Relaxed surfaces of Nb2S (P63/mmc)

Miller indices refer to the conventional cell with roughly a = 3.2 Å, c = 11.1 Å. A slab's termination, or an adsorbate's site, needn't be the most stable one. Unless it was free, the lattice is the bulk crystal's, which may come from another functional.

A (0001) slab (8 Nb and 4 S atoms), relaxed in r2SCAN+D4 with the first 6 atoms held:
12
Lattice="3.1553 0 0 0 5.4651 0 0 0 26.4456" pbc="T T F"
Nb 0 1.822 11.522
Nb 1.578 4.554 11.522
S 0 0 13.223
S 1.578 2.733 13.223
Nb 0 1.822 14.924
Nb 1.578 4.554 14.924
S 0 5.066 7.62
Nb 1.578 0.645 9.161
Nb 0 3.234 9.226
Nb 1.578 0.501 17.22
Nb 0 3.378 17.285
S 1.578 2.333 18.826

A (0001) slab (4 Nb and 2 S atoms), relaxed in r2SCAN+D4 with the first 2 atoms held:
6
Lattice="3.1553 0 0 -1.5776 2.7325 0 0 0 24.7448" pbc="T T F"
Nb 0 1.822 11.522
S 0 0 13.223
S 0 0 7.563
Nb 1.578 0.911 9.166
Nb 0 1.822 15.059
Nb 1.578 0.911 17.016
